Relaxed structures: In0.25Ga0.75As/Al0.125Ga0.875As0.25P0.75 on GaAs(001)

Each layer is strained to the substrate's lattice, and an alloy is one quasirandom cell.

Bulk Al0.125Ga0.875As0.25P0.75, strained in its (001) plane (2 Al, 4 As, 14 Ga and 12 P atoms), relaxed in r2SCAN+rVV10:
32
Lattice="7.9917 0 0 0 7.9917 0 0 0 10.6899" pbc="T T T"
Ga 0 -0.001 0.599
Ga 3.996 7.984 0.59
Al 0.006 3.996 0.675
Ga 3.99 4.005 0.663
P 2.006 4.003 1.987
P 5.985 4.001 1.99
As 2.005 7.986 2
As 5.986 7.986 1.998
Ga 5.946 2.046 3.345
Al 2.046 2.055 3.331
Ga 2.002 5.938 3.364
Ga 5.989 5.945 3.373
As 0.007 2.018 4.685
P 3.988 2.02 4.694
P 0.007 5.97 4.686
P 3.988 5.973 4.69
Ga 3.994 4.001 6.039
Ga 0.042 7.946 6.014
Ga 3.952 7.988 5.984
Ga 0.001 4.039 6.068
P 2.003 4.004 7.362
P 5.989 4.005 7.361
P 2.004 7.983 7.359
As 5.986 7.984 7.36
Ga 1.998 2.006 8.672
Ga 5.995 2.049 8.708
Ga 5.989 5.944 8.717
Ga 2.006 5.985 8.685
P 0.008 2.017 10.012
P 3.99 2.017 10.008
P 0.006 5.975 10.013
P 3.992 5.975 10.008

A superlattice of the two layers (4 Al, 31 As, 37 Ga, 7 In and 17 P atoms), relaxed in r2SCAN:
96
Lattice="7.9917 0 0 0 7.9917 0 0 0 33.6246" pbc="T T T"
Ga 4.051 0.001 0.696
Ga 4.038 3.998 0.728
In 7.944 7.955 0.729
Ga 7.943 4.041 0.753
As 1.999 4.009 2.053
As 2.106 7.989 2.114
As 5.983 3.999 2.242
As 5.895 0.007 2.306
In 2.007 2.019 3.69
Ga 5.974 2.015 3.713
In 2.021 5.982 3.706
Ga 5.963 5.985 3.683
As 4.078 2.008 5.239
As 7.901 1.997 5.214
As 4.103 5.987 5.224
As 7.88 5.998 5.179
Ga 4.042 4.008 6.619
Ga 7.936 4.014 6.608
Ga 4.045 7.981 6.625
Ga 7.939 7.976 6.612
As 2.004 4.08 7.941
As 1.995 7.904 7.962
As 5.994 0.003 8.096
As 5.979 3.995 8.076
In 2.02 2.007 9.488
Ga 5.978 2.01 9.49
Ga 2.019 5.979 9.466
Ga 5.982 5.983 9.482
As 7.985 5.914 10.847
As 7.886 2.082 10.944
As 4.015 5.998 10.933
As 4.107 1.989 11.028
Ga 4.047 4.016 12.385
Ga 7.93 4.022 12.374
Ga 4.06 7.968 12.413
In 7.933 7.968 12.416
As 1.988 3.997 13.675
As 2.098 -0.001 13.803
As 5.991 4.02 13.897
As 5.901 7.975 14.02
In 2.01 2.04 15.356
Ga 5.972 2.034 15.368
In 2.002 5.952 15.355
Ga 5.976 5.962 15.396
As 4.083 2.038 16.9
As 7.896 2.023 16.867
As 4.075 5.951 16.891
As 7.901 5.966 16.88
Ga 7.953 0 18.236
Ga 4.026 7.98 18.229
Ga 4.037 4.005 18.343
Al 7.956 3.993 18.322
P 2.001 4 19.597
As 2.001 7.985 19.6
P 5.995 4.001 19.688
As 5.983 7.982 19.673
Al 2.043 2.051 20.947
Ga 5.945 2.039 21.012
Ga 1.999 5.939 20.981
Ga 5.99 5.948 21.045
As 0.018 2.015 22.319
P 3.974 2.018 22.329
P 0.018 5.97 22.323
P 3.975 5.973 22.326
Ga 0.052 7.945 23.641
Ga 3.945 7.987 23.617
Ga 0.008 4.036 23.697
Ga 3.986 3.999 23.672
P 2.002 4.003 24.994
P 5.989 4.004 24.983
P 2.002 7.983 24.987
As 5.991 7.983 24.976
Ga 1.996 2.002 26.294
Ga 5.998 2.044 26.324
Ga 5.991 5.947 26.336
Ga 2.002 5.989 26.305
P 0.012 2.015 27.632
P 3.987 2.01 27.612
P 0.011 5.974 27.633
P 3.987 5.981 27.613
Ga 3.983 4.003 28.933
Ga 0.008 7.99 28.907
Ga 3.991 7.984 28.892
Al 0.02 3.995 28.978
P 5.968 4.001 30.233
P 2.031 4.001 30.29
As 2.009 7.986 30.324
As 5.986 7.983 30.285
Ga 5.934 2.064 31.591
Ga 5.976 5.923 31.626
Al 2.069 2.062 31.651
Ga 2.024 5.929 31.682
As 7.971 2.109 32.917
P 7.966 5.886 32.921
P 4.032 2.017 33.006
P 4.032 5.976 33.009
